Relaxed structures from a DFT study of these cases:
- a Si dangling bond (backed by three C) with added F near the interface of Al2O3 on 4H-SiC(0001)
- a Si dangling bond (backed by three C) near the interface of Al2O3 on 4H-SiC(0001)

They can include metastable forms and reference structures, such as a clean host or a free molecule. Learned potentials proposed many of the starting structures, and made any amorphous part.

A periodic cell (Al50C75FH4O81Si75, net moment 1 μB), relaxed in r2SCAN:
286
Lattice="11.0974 0 0 -0.4268 11.0892 0 0.2194 0.2714 24.2736" pbc="T T T"
C 8.182 0.782 0.115
C 5.623 9.621 0.104
C 10.317 3.05 0.211
C 7.308 3.728 0.213
C 4.277 4.417 0.165
C 6.482 6.64 0.211
C 3.426 7.492 0.201
C 0.421 8.19 0.154
C 8.676 8.897 0.248
C 2.59 10.459 0.213
C 0.051 0.075 0.286
C 5.174 1.498 0.306
C 1.279 5.182 0.294
C 2.209 2.311 0.362
C 9.454 5.96 0.417
Si 4.734 6.172 0.746
Si 1.676 6.953 0.728
Si 6.491 0.25 0.787
Si 8.601 2.502 0.791
Si 5.602 3.253 0.84
Si 6.895 8.385 0.769
Si 3.959 9.21 0.766
Si 0.873 9.872 0.829
Si 0.455 1.821 0.882
Si 7.724 5.433 0.898
Si 8.996 10.663 0.854
Si 3.488 1.049 0.961
Si 2.631 4.031 0.986
Si 10.699 4.716 1.028
Si 9.909 7.681 0.971
C 1.678 6.875 2.588
C 3.943 9.261 2.594
C 6.476 0.287 2.716
C 8.597 2.506 2.726
C 5.595 3.256 2.748
C 4.723 6.219 2.691
C 6.909 8.431 2.698
C 3.466 1.047 2.813
C 0.491 1.776 2.778
C 2.609 4.001 2.834
C 7.725 5.46 2.786
C 9.873 7.694 2.832
C 0.931 9.887 2.772
C 9.032 10.651 2.755
C 10.71 4.714 2.867
Si 2.248 8.606 3.014
Si 5.184 7.961 3.335
Si 1.763 0.537 3.423
Si 9.866 1.288 3.397
Si 6.889 2.017 3.364
Si 3.904 2.776 3.431
Si 8.99 4.221 3.429
Si 6.005 4.99 3.382
Si 3.016 5.745 3.397
Si 0.051 6.46 3.424
Si 8.153 7.195 3.404
Si 10.301 9.416 3.423
Si 7.319 10.149 3.376
Si 4.341 10.903 3.379
Si 0.906 3.491 3.458
F 3.087 7.805 4.187
C 1.745 0.556 5.314
C 9.862 1.296 5.3
C 6.875 2.021 5.277
C 3.895 2.759 5.319
C 0.903 3.5 5.338
C 9.003 4.241 5.319
C 6.013 4.991 5.287
C 3.018 5.702 5.331
C 0.069 6.472 5.323
C 8.163 7.206 5.302
C 5.204 7.964 5.294
C 10.286 9.44 5.313
C 7.308 10.158 5.283
C 4.314 10.883 5.288
C 2.136 8.729 5.798
Si 6.451 0.294 5.915
Si 3.464 1.031 5.931
Si 0.467 1.785 5.947
Si 8.573 2.518 5.932
Si 5.605 3.264 5.922
Si 10.719 4.739 5.946
Si 7.723 5.483 5.927
Si 4.742 6.228 5.927
Si 9.871 7.704 5.934
Si 6.89 8.438 5.94
Si 8.999 10.665 5.93
Si 2.613 3.988 5.958
Si 1.747 6.927 6.049
Si 3.925 9.188 6.026
Si 0.846 9.968 6.006
C 6.445 0.296 7.81
C 3.463 1.037 7.821
C 0.476 1.778 7.836
C 8.57 2.521 7.823
C 5.608 3.269 7.813
C 2.613 3.991 7.845
C 10.717 4.737 7.836
C 7.734 5.489 7.813
C 4.746 6.226 7.828
C 9.871 7.708 7.817
C 6.882 8.44 7.833
C 9.004 10.663 7.822
C 1.751 6.921 7.917
C 3.919 9.185 7.908
C 0.884 9.928 7.895
Si 5.176 1.54 8.438
Si 8.137 0.793 8.451
Si 2.192 2.269 8.466
Si 10.28 3.006 8.45
Si 7.309 3.78 8.463
Si 4.325 4.496 8.454
Si 1.325 5.203 8.506
Si 9.439 5.988 8.457
Si 6.46 6.712 8.472
Si 3.471 7.446 8.502
Si 0.47 8.177 8.495
Si 8.584 8.934 8.462
Si 5.619 9.67 8.511
Si 2.611 10.417 8.496
Si 10.705 11.151 8.485
C 5.176 1.553 10.313
C 10.269 2.993 10.334
C 9.457 6.004 10.331
C 8.579 8.941 10.342
C 8.119 0.787 10.35
C 2.198 2.277 10.376
C 7.319 3.8 10.381
C 4.326 4.49 10.352
C 1.327 5.196 10.402
C 6.467 6.706 10.364
C 3.461 7.443 10.398
C 0.482 8.166 10.385
C 5.599 9.664 10.412
C 2.61 10.427 10.396
C 10.719 11.13 10.364
Si 0.473 1.774 10.933
Si 8.552 2.509 10.911
Si 5.62 3.27 10.938
Si 8.991 10.661 10.939
Si 6.41 0.307 11.007
Si 3.489 1.068 10.982
Si 2.625 4 10.971
Si 10.687 4.73 10.967
Si 4.768 6.216 10.978
Si 1.751 6.917 10.998
Si 9.858 7.723 10.989
Si 6.88 8.424 11.028
Si 3.884 9.169 10.995
Si 0.904 9.889 10.986
Si 7.787 5.541 11.051
H 0.511 1.744 12.407
O 10.579 4.679 12.549
H 4.744 6.175 12.47
O 6.19 0.382 12.642
O 8.427 2.451 12.572
O 5.605 3.202 12.61
O 9.749 7.895 12.643
O 6.914 8.28 12.626
O 3.764 9.268 12.649
O 0.888 9.691 12.632
O 9.059 10.738 12.573
O 3.633 1.161 12.658
O 2.775 4.017 12.65
O 8.009 5.694 12.686
O 1.832 6.87 12.663
Al 4.253 10.85 13.503
Al 4.009 2.912 13.58
Al 8.122 7.428 13.58
Al 9.34 4.125 13.668
Al 2.009 8.497 13.704
Al 10.172 9.441 13.717
Al 9.57 1.058 13.769
Al 6.902 2.356 13.755
Al 2.557 5.445 13.939
O 10.322 2.639 14.134
O 10.494 11.136 14.421
O 7.969 1.037 14.622
O 5.137 1.951 14.646
O 7.731 3.771 14.604
O 8.7 8.917 14.636
O 2.715 10.166 14.626
O 3.941 4.414 14.737
O 2.887 7.108 14.745
O 0.47 8.752 14.799
O 2.045 1.721 14.875
Al 1.106 11.096 14.884
Al 0.705 2.833 15.046
O 1.267 4.58 14.963
O 9.757 5.245 15.06
O 5.158 10.472 15.154
O 7.615 6.827 15.253
Al 7.928 5.141 15.739
Al 6.696 11.186 15.792
Al 0.135 5.515 15.98
Al 3.83 9.627 16.083
Al 8.143 8.387 16.233
Al 4.751 1.388 16.257
Al 4.451 4.418 16.42
Al 2.853 7.179 16.502
O 10.953 2.405 16.614
Al 0.379 8.625 16.621
O 0.594 10.708 16.625
O 0.989 6.897 16.653
O 6.241 4.403 16.762
O 4.539 8.013 16.832
O 6.408 1.391 16.902
O 2.322 8.9 16.875
O 7.375 10.018 16.907
O 3.48 11.137 17.045
O 4.068 2.795 17.132
O 9.704 8.457 17.156
O 8.881 5.068 17.323
O 3.264 5.549 17.27
Al 0.227 0.977 17.572
O 0.342 4.711 17.634
Al 6.852 2.961 17.692
Al 10.033 3.578 17.732
O 7.29 7.45 17.727
Al 1.918 10.475 17.863
O 8.53 2.631 18.083
Al 5.625 7.779 18.221
O 1.848 1.143 18.374
Al 1.877 5.187 18.399
Al 8.643 6.48 18.365
O 9.657 11.213 18.537
Al 3.295 2.141 18.573
O 0.581 9.071 18.608
Al 7.128 10.313 18.687
O 5.545 9.493 18.879
Al 9.901 9.076 18.968
O 10.649 2.582 19.183
O 2.393 3.581 19.194
Al 9.149 1.46 19.386
O 6.167 3.463 19.355
O 9.829 7.237 19.423
O 2.664 10.058 19.381
O 7.375 0.815 19.548
O 4.609 1.203 19.465
O 5.359 6.455 19.521
O 8.194 9.294 19.61
Al 4.303 10.482 19.647
O 1.69 6.446 19.673
O 8.134 5.508 19.768
Al 1.791 8.411 19.802
Al 6.472 5.118 19.946
Al 1.022 2.825 20.064
Al 5.929 2.048 20.447
O 3.429 8.158 20.513
Al 9.436 6.272 20.921
O 10.224 9.704 20.95
O 1.515 1.37 21.022
O 0.64 4.165 21.126
Al 4.417 6.908 21.072
O 9.629 1.185 21.189
Al 1.484 5.788 21.4
Al 8.531 9.182 21.4
O 4.535 10.344 21.411
Al 11.157 0.276 21.48
O 1.384 9.028 21.492
O 4.427 2.567 21.587
O 3.411 5.475 21.59
O 11.018 6.822 21.736
O 8.299 7.392 21.713
O 7.205 2.336 21.791
O 6.445 5.145 21.784
O 5.758 7.891 21.823
O 7.299 10.379 21.924
O 9.242 4.67 22.011
Al 3.041 9.339 21.972
Al 2.99 1.451 22.089
Al 8.276 0.951 22.373
Al 5.792 9.611 22.428
Al 7.649 3.952 22.522
Al -0.012 8.518 22.49
Al 3.935 4.068 22.604
Al 6.893 6.787 22.559
Al 10.833 4.141 22.698
O 3.538 8.011 23.029
O 2.729 10.961 22.968
O 0.381 0.367 23.136
O 9.365 9.157 23.106
O 2.609 2.805 23.162
O 1.226 5.159 23.16
H 5.366 1.766 23.485
H 9.726 6.275 23.603

A periodic cell (Al50C75FH4O81Si75, charge -1), relaxed in r2SCAN:
286
Lattice="11.0974 0 0 -0.4268 11.0892 0 0.2194 0.2714 24.2736" pbc="T T T"
C 8.197 0.793 0.149
C 0.452 8.198 0.104
C 0.021 0.16 0.228
C 10.36 3.117 0.243
C 7.341 3.74 0.239
C 4.305 4.465 0.168
C 6.505 6.671 0.197
C 5.622 9.637 0.243
C 5.214 1.534 0.304
C 3.487 7.592 0.315
C 8.69 8.916 0.275
C 2.247 2.359 0.369
C 1.324 5.28 0.39
C 9.48 5.987 0.434
Si 0.866 9.933 0.607
Si 6.514 0.277 0.816
Si 8.644 2.521 0.804
Si 5.631 3.285 0.847
Si 4.768 6.217 0.762
Si 1.744 7.059 0.843
Si 6.915 8.408 0.816
Si 0.491 1.871 0.881
Si 7.748 5.451 0.892
C 2.622 10.444 0.876
Si 9.016 10.682 0.883
Si 3.55 1.112 0.999
Si 2.665 4.079 1
Si 9.923 7.71 0.973
Si 10.737 4.764 1.07
Si 4.011 9.228 1.065
C 1.726 10.2 2.179
C 6.511 0.328 2.746
C 8.649 2.517 2.748
C 4.769 6.239 2.72
C 0.534 1.81 2.779
C 5.652 3.303 2.762
C 7.739 5.447 2.79
C 1.78 7.03 2.757
C 9.822 7.643 2.841
C 6.957 8.422 2.753
C 9.038 10.653 2.796
C 3.613 1.202 2.859
C 2.648 4.064 2.854
C 10.751 4.762 2.903
C 4.085 9.186 2.903
Si 1.912 0.626 3.307
Si 2.321 8.772 3.323
Si 9.915 1.296 3.423
Si 6.929 2.051 3.382
Si 9.027 4.236 3.442
Si 6.039 5 3.398
Si 3.065 5.802 3.411
Si 8.144 7.142 3.421
Si 5.268 7.928 3.43
Si 7.298 10.17 3.41
Si 4.402 10.953 3.446
Si 3.976 2.868 3.467
Si 0.945 3.526 3.466
Si 0.085 6.506 3.47
F 0.43 9.272 3.579
Si 9.934 9.292 3.628
C 1.761 0.535 5.241
C 9.872 1.298 5.326
C 6.893 2.046 5.299
C 3.912 2.808 5.349
C 0.924 3.519 5.346
C 9.019 4.255 5.336
C 6.026 5 5.308
C 3.051 5.767 5.316
C 8.151 7.193 5.329
C 5.202 7.94 5.332
C 2.211 8.728 5.28
C 7.286 10.172 5.319
C 4.338 10.933 5.332
C 0.063 6.503 5.355
C 10.159 9.426 5.466
Si 6.454 0.326 5.946
Si 3.465 1.058 5.918
Si 0.495 1.778 5.923
Si 8.589 2.535 5.949
Si 5.619 3.282 5.948
Si 1.78 7.005 5.938
Si 3.909 9.195 5.933
Si 0.884 9.916 5.921
Si 2.629 4.036 5.954
Si 10.733 4.757 5.957
Si 7.727 5.479 5.954
Si 4.759 6.234 5.955
Si 9.836 7.685 6.011
Si 6.884 8.44 5.964
Si 8.956 10.691 6.013
C 6.448 0.315 7.833
C 3.457 1.058 7.812
C 0.489 1.781 7.819
C 8.575 2.534 7.843
C 5.615 3.282 7.837
C 2.619 4.022 7.842
C 10.722 4.749 7.844
C 7.736 5.493 7.841
C 4.751 6.232 7.846
C 1.765 6.975 7.838
C 3.897 9.191 7.837
C 0.9 9.918 7.819
C 9.858 7.699 7.871
C 6.879 8.448 7.851
C 8.988 10.687 7.878
Si 5.17 1.553 8.443
Si 10.292 3.011 8.449
Si 8.133 0.813 8.489
Si 2.192 2.29 8.454
Si 7.312 3.787 8.49
Si 4.329 4.508 8.469
Si 1.333 5.244 8.474
Si 9.438 5.984 8.491
Si 6.46 6.719 8.49
Si 3.47 7.467 8.475
Si 0.475 8.191 8.474
Si 8.576 8.943 8.491
Si 5.598 9.68 8.489
Si 2.606 10.424 8.457
Si 10.723 11.147 8.46
C 5.168 1.561 10.315
C 10.274 2.994 10.333
C 10.728 11.129 10.348
C 8.116 0.797 10.376
C 2.195 2.291 10.364
C 7.316 3.804 10.409
C 4.325 4.499 10.364
C 1.324 5.218 10.383
C 9.451 6.003 10.359
C 6.462 6.715 10.377
C 3.456 7.459 10.376
C 0.48 8.177 10.371
C 8.571 8.946 10.363
C 5.588 9.674 10.4
C 2.606 10.431 10.363
Si 0.477 1.774 10.925
Si 8.557 2.514 10.927
Si 8.997 10.666 10.945
Si 6.403 0.318 11.007
Si 3.479 1.069 10.963
Si 5.61 3.272 10.958
Si 2.619 4.012 10.962
Si 10.687 4.73 10.974
Si 4.757 6.231 10.977
Si 1.749 6.933 10.983
Si 9.856 7.728 10.999
Si 6.869 8.434 11.038
Si 3.877 9.184 10.982
Si 0.91 9.895 10.979
Si 7.777 5.549 11.073
H 0.51 1.737 12.4
H 4.718 6.201 12.469
O 6.193 0.41 12.644
O 3.607 1.146 12.636
O 8.442 2.444 12.586
O 5.581 3.176 12.63
O 2.757 4.01 12.642
O 10.563 4.646 12.556
O 1.823 6.879 12.643
O 6.899 8.297 12.636
O 3.766 9.284 12.632
O 0.908 9.706 12.625
O 9.072 10.733 12.579
O 7.98 5.713 12.704
O 9.743 7.895 12.652
Al 4.258 10.863 13.527
Al 3.966 2.862 13.584
Al 8.088 7.424 13.606
Al 6.885 2.299 13.741
Al 9.33 4.081 13.687
Al 2.023 8.485 13.688
Al 10.148 9.414 13.741
Al 9.564 1.032 13.797
Al 2.553 5.413 13.941
O 10.318 2.608 14.174
O 10.481 11.104 14.45
O 7.955 1.005 14.627
O 5.06 1.849 14.637
O 7.701 3.736 14.586
O 2.728 10.139 14.626
O 3.909 4.351 14.744
O 2.896 7.074 14.718
O 8.679 8.884 14.66
O 0.479 8.728 14.776
O 2.036 1.683 14.863
O 1.247 4.559 14.945
Al 1.113 11.045 14.863
Al 0.71 2.81 15.073
O 9.719 5.222 15.063
O 5.185 10.405 15.132
O 7.568 6.809 15.274
Al 7.853 5.109 15.728
Al 6.684 11.155 15.811
Al 0.11 5.512 15.944
Al 3.866 9.579 16.079
Al 4.694 1.353 16.286
Al 8.098 8.365 16.279
Al 4.416 4.365 16.432
Al 2.893 7.153 16.479
O 1.009 6.868 16.614
Al 0.402 8.597 16.603
O 0.628 10.63 16.604
O 11.007 2.398 16.659
O 6.198 4.331 16.716
O 4.574 7.987 16.762
O 6.355 1.347 16.88
O 2.347 8.853 16.884
O 7.406 10.022 16.932
O 9.714 8.437 17.129
O 3.497 11.061 17.063
O 4.019 2.752 17.171
O 3.245 5.518 17.243
O 8.762 5.031 17.313
Al 0.267 0.906 17.503
Al 6.841 2.898 17.64
O 0.258 4.73 17.584
Al 9.959 3.578 17.708
O 7.223 7.491 17.8
O 8.513 2.526 17.925
Al 1.942 10.42 17.891
O 1.856 1.065 18.345
Al 1.811 5.192 18.329
Al 5.433 7.765 18.331
Al 8.514 6.41 18.389
O 10.122 0.208 18.503
Al 3.224 2.13 18.632
O 0.611 8.971 18.589
Al 7.172 10.284 18.725
Al 9.943 8.906 18.922
O 5.585 9.532 18.918
O 2.277 3.592 19.132
O 10.437 2.815 19.293
O 6.209 3.344 19.319
Al 9.143 1.465 19.36
O 5.53 6.21 19.449
O 9.76 7.158 19.395
O 7.361 0.806 19.542
O 4.552 1.145 19.53
O 3.752 7.821 19.514
O 2.618 9.999 19.469
O 1.616 6.396 19.622
Al 1.982 8.248 19.619
O 8.356 9.381 19.672
Al 4.273 10.416 19.713
O 8.196 5.353 19.791
Al 6.555 4.932 19.991
Al 0.849 3.059 20.072
Al 5.956 1.968 20.431
Al 4.438 6.812 20.748
O 1.327 1.63 20.943
Al 9.375 6.211 20.926
O 9.575 1.004 21.107
O 10.481 9.634 21.121
O 0.664 4.345 21.202
Al 1.473 5.997 21.427
Al 11.235 0.326 21.493
O 4.379 2.652 21.525
O 1.764 8.305 21.462
Al 8.558 9.182 21.47
O 4.415 10.177 21.475
O 3.405 5.588 21.573
O 10.881 6.779 21.75
O 8.218 7.374 21.662
O 7.206 2.26 21.814
O 6.469 5.032 21.81
O 5.611 7.738 21.756
Al 2.847 1.59 21.927
O 7.192 10.249 22.008
O 9.235 4.642 22.063
Al 2.855 9.538 22.19
O 2.042 11.038 22.331
Al 8.294 0.839 22.383
Al 0.033 8.428 22.421
Al 6.824 6.726 22.516
Al 7.678 3.871 22.56
Al 3.935 4.142 22.582
Al 5.612 9.429 22.57
Al 10.869 4.283 22.757
O 10.999 0.657 23.145
O 9.357 9.103 23.141
O 2.619 2.863 23.166
O 1.26 5.348 23.235
O 3.76 8.448 23.235
H 5.409 1.802 23.483
H 9.746 6.299 23.62

A periodic cell (Al50C75FH4O81Si75, charge +1), relaxed in r2SCAN:
286
Lattice="11.0974 0 0 -0.4268 11.0892 0 0.2194 0.2714 24.2736" pbc="T T T"
C 8.174 0.786 0.112
C 0.419 8.188 0.143
C 5.623 9.623 0.103
C 10.311 3.058 0.212
C 7.304 3.731 0.21
C 4.275 4.421 0.165
C 6.478 6.641 0.209
C 3.425 7.496 0.192
C 8.674 8.901 0.248
C 2.586 10.463 0.197
C 0.032 0.096 0.253
C 5.17 1.502 0.303
C 1.276 5.181 0.291
C 2.207 2.315 0.359
C 9.449 5.963 0.415
Si 4.734 6.173 0.736
Si 1.681 6.947 0.705
Si 6.487 0.254 0.779
Si 8.596 2.506 0.786
Si 5.601 3.256 0.835
Si 6.892 8.386 0.765
Si 3.965 9.208 0.753
Si 0.845 9.899 0.764
Si 8.987 10.671 0.844
Si 0.449 1.831 0.874
Si 7.72 5.434 0.893
Si 3.485 1.053 0.952
Si 2.63 4.034 0.981
Si 10.693 4.72 1.024
Si 9.906 7.682 0.962
C 1.722 6.897 2.592
C 3.922 9.218 2.607
C 6.463 0.282 2.715
C 8.593 2.509 2.725
C 5.593 3.259 2.747
C 4.72 6.223 2.696
C 6.896 8.431 2.701
C 0.892 9.926 2.689
C 9.021 10.655 2.749
C 3.466 1.042 2.809
C 0.487 1.787 2.773
C 2.608 4.011 2.835
C 7.723 5.462 2.785
C 9.877 7.694 2.828
Si 2.184 8.665 2.821
C 10.715 4.728 2.866
Si 5.171 7.949 3.329
Si 1.756 0.544 3.4
Si 9.862 1.292 3.392
Si 6.884 2.017 3.362
Si 3.905 2.778 3.428
Si 8.99 4.226 3.427
Si 6.007 4.989 3.386
Si 3.027 5.752 3.386
Si 0.064 6.468 3.427
Si 8.151 7.194 3.401
Si 10.294 9.423 3.399
Si 7.312 10.152 3.372
Si 4.333 10.89 3.383
Si 0.903 3.498 3.455
F 2.473 8.348 4.404
C 1.755 0.535 5.302
C 9.866 1.294 5.296
C 6.874 2.022 5.276
C 3.893 2.767 5.317
C 0.907 3.499 5.334
C 9.004 4.243 5.318
C 6.008 4.997 5.29
C 3.017 5.755 5.314
C 0.08 6.477 5.333
C 8.156 7.207 5.3
C 5.151 7.963 5.277
C 10.309 9.431 5.3
C 7.31 10.154 5.279
C 4.313 10.876 5.299
Si 6.462 0.297 5.921
Si 3.467 1.036 5.935
Si 0.472 1.777 5.945
Si 8.576 2.517 5.933
Si 5.606 3.265 5.927
Si 2.613 4.001 5.949
Si 7.722 5.482 5.932
Si 4.738 6.232 5.935
Si 9.869 7.702 5.937
Si 6.878 8.439 5.93
C 2.192 8.681 5.871
Si 9.009 10.661 5.927
Si 10.718 4.731 5.952
Si 0.848 9.968 6.028
Si 1.733 6.866 6.133
Si 3.988 9.206 6.106
C 6.454 0.292 7.813
C 3.471 1.032 7.821
C 0.486 1.768 7.831
C 8.576 2.516 7.822
C 5.613 3.267 7.814
C 2.618 3.994 7.838
C 10.723 4.729 7.839
C 7.737 5.486 7.814
C 4.748 6.225 7.831
C 9.876 7.702 7.818
C 6.88 8.436 7.826
C 9.016 10.654 7.816
C 0.91 9.904 7.892
C 1.756 6.903 7.966
C 3.937 9.182 7.952
Si 5.185 1.538 8.444
Si 8.148 0.789 8.454
Si 2.2 2.267 8.466
Si 10.285 2.997 8.453
Si 7.315 3.775 8.469
Si 4.331 4.492 8.462
Si 1.326 5.183 8.534
Si 9.442 5.98 8.463
Si 6.465 6.707 8.478
Si 3.484 7.435 8.538
Si 0.468 8.164 8.519
Si 8.587 8.927 8.462
Si 5.639 9.671 8.537
Si 2.625 10.42 8.519
Si 10.718 11.139 8.485
C 8.129 0.782 10.349
C 5.183 1.547 10.315
C 10.277 2.984 10.334
C 9.463 5.998 10.333
C 8.584 8.935 10.34
C 2.206 2.273 10.372
C 7.325 3.795 10.382
C 4.331 4.486 10.356
C 1.331 5.185 10.418
C 6.472 6.703 10.365
C 3.47 7.437 10.421
C 0.487 8.159 10.397
C 5.612 9.663 10.427
C 2.618 10.421 10.408
C 10.731 11.119 10.359
Si 0.483 1.766 10.933
Si 8.559 2.504 10.915
Si 5.625 3.265 10.947
Si 9 10.655 10.941
Si 6.422 0.307 11.017
Si 3.496 1.065 10.988
Si 2.632 3.992 10.983
Si 10.689 4.72 10.975
Si 4.779 6.208 10.993
Si 1.756 6.908 11.015
Si 9.86 7.716 10.997
Si 6.889 8.419 11.037
Si 3.897 9.168 11.014
Si 0.911 9.882 10.999
Si 7.791 5.536 11.056
H 0.524 1.732 12.406
H 4.763 6.16 12.483
O 6.201 0.392 12.648
O 8.43 2.446 12.571
O 5.606 3.196 12.614
O 10.574 4.671 12.554
O 9.752 7.888 12.646
O 6.92 8.276 12.631
O 0.895 9.68 12.639
O 9.069 10.733 12.572
O 3.636 1.157 12.659
O 2.779 4.009 12.656
O 8.007 5.693 12.686
O 1.833 6.862 12.674
O 3.781 9.274 12.66
Al 4.263 10.856 13.517
Al 4.006 2.903 13.592
Al 8.124 7.422 13.588
Al 9.343 4.11 13.678
Al 2.008 8.489 13.724
Al 10.181 9.429 13.729
Al 9.579 1.045 13.777
Al 6.906 2.342 13.755
Al 2.563 5.439 13.951
O 10.333 2.627 14.129
O 10.508 11.126 14.419
O 7.978 1.028 14.624
O 5.135 1.93 14.644
O 7.733 3.76 14.605
O 8.703 8.913 14.637
O 2.715 10.164 14.633
O 3.946 4.408 14.741
O 2.893 7.105 14.751
O 0.47 8.728 14.805
O 2.058 1.73 14.87
Al 1.119 11.106 14.891
Al 0.711 2.834 15.047
O 1.269 4.58 14.964
O 9.759 5.235 15.064
O 5.165 10.464 15.157
O 7.619 6.821 15.255
Al 7.926 5.133 15.742
Al 6.703 11.18 15.794
Al 0.137 5.514 15.982
Al 3.837 9.621 16.087
Al 8.146 8.382 16.235
Al 4.757 1.382 16.263
Al 4.458 4.417 16.423
Al 2.861 7.176 16.507
O 10.956 2.399 16.609
Al 0.386 8.617 16.627
O 0.602 10.708 16.625
O 0.999 6.889 16.666
O 6.247 4.401 16.758
O 4.545 8.009 16.829
O 6.414 1.386 16.901
O 2.327 8.896 16.882
O 7.381 10.013 16.91
O 4.077 2.793 17.132
O 3.489 11.13 17.053
O 9.709 8.449 17.155
O 8.88 5.061 17.325
O 3.272 5.547 17.272
Al 0.232 0.976 17.574
O 0.341 4.705 17.632
Al 6.857 2.957 17.685
Al 10.034 3.573 17.725
O 7.296 7.448 17.728
Al 1.923 10.475 17.866
O 8.534 2.622 18.075
Al 5.631 7.776 18.214
O 1.853 1.145 18.371
Al 1.876 5.189 18.39
Al 8.649 6.477 18.362
O 9.666 11.204 18.54
Al 3.298 2.147 18.571
O 0.581 9.07 18.607
Al 7.126 10.308 18.686
O 5.545 9.488 18.878
Al 9.899 9.074 18.959
O 10.652 2.574 19.175
O 2.397 3.586 19.191
O 6.174 3.459 19.349
Al 9.148 1.455 19.376
O 9.828 7.239 19.425
O 2.661 10.059 19.39
O 7.37 0.812 19.547
O 4.608 1.205 19.466
O 5.363 6.449 19.511
O 8.196 9.296 19.611
Al 4.304 10.486 19.637
O 1.69 6.445 19.67
O 8.137 5.507 19.77
Al 1.792 8.406 19.795
Al 6.476 5.112 19.937
Al 1.024 2.826 20.052
Al 5.937 2.042 20.437
O 3.43 8.153 20.509
Al 9.433 6.269 20.916
O 1.52 1.371 21.01
Al 4.423 6.9 21.047
O 10.227 9.696 20.96
O 0.642 4.16 21.125
O 9.62 1.182 21.172
Al 1.484 5.784 21.391
Al 8.529 9.18 21.396
O 4.537 10.345 21.404
Al 11.153 0.282 21.453
O 1.386 9.018 21.491
O 4.431 2.573 21.584
O 3.411 5.481 21.593
O 11.016 6.812 21.734
O 8.302 7.391 21.719
O 7.203 2.333 21.791
O 6.44 5.142 21.781
O 5.754 7.884 21.82
O 7.299 10.374 21.93
O 9.239 4.666 22.012
Al 3.044 9.342 21.95
Al 2.993 1.459 22.073
Al 8.275 0.949 22.361
Al 5.788 9.607 22.418
Al 7.647 3.949 22.514
Al -0.02 8.509 22.467
Al 3.942 4.071 22.594
Al 6.89 6.782 22.551
Al 10.831 4.137 22.69
O 3.543 8.033 23.032
O 2.73 10.967 22.957
O 0.337 0.44 23.11
O 9.366 9.16 23.11
O 2.616 2.805 23.163
O 1.223 5.157 23.161
H 5.365 1.774 23.482
H 9.72 6.272 23.6
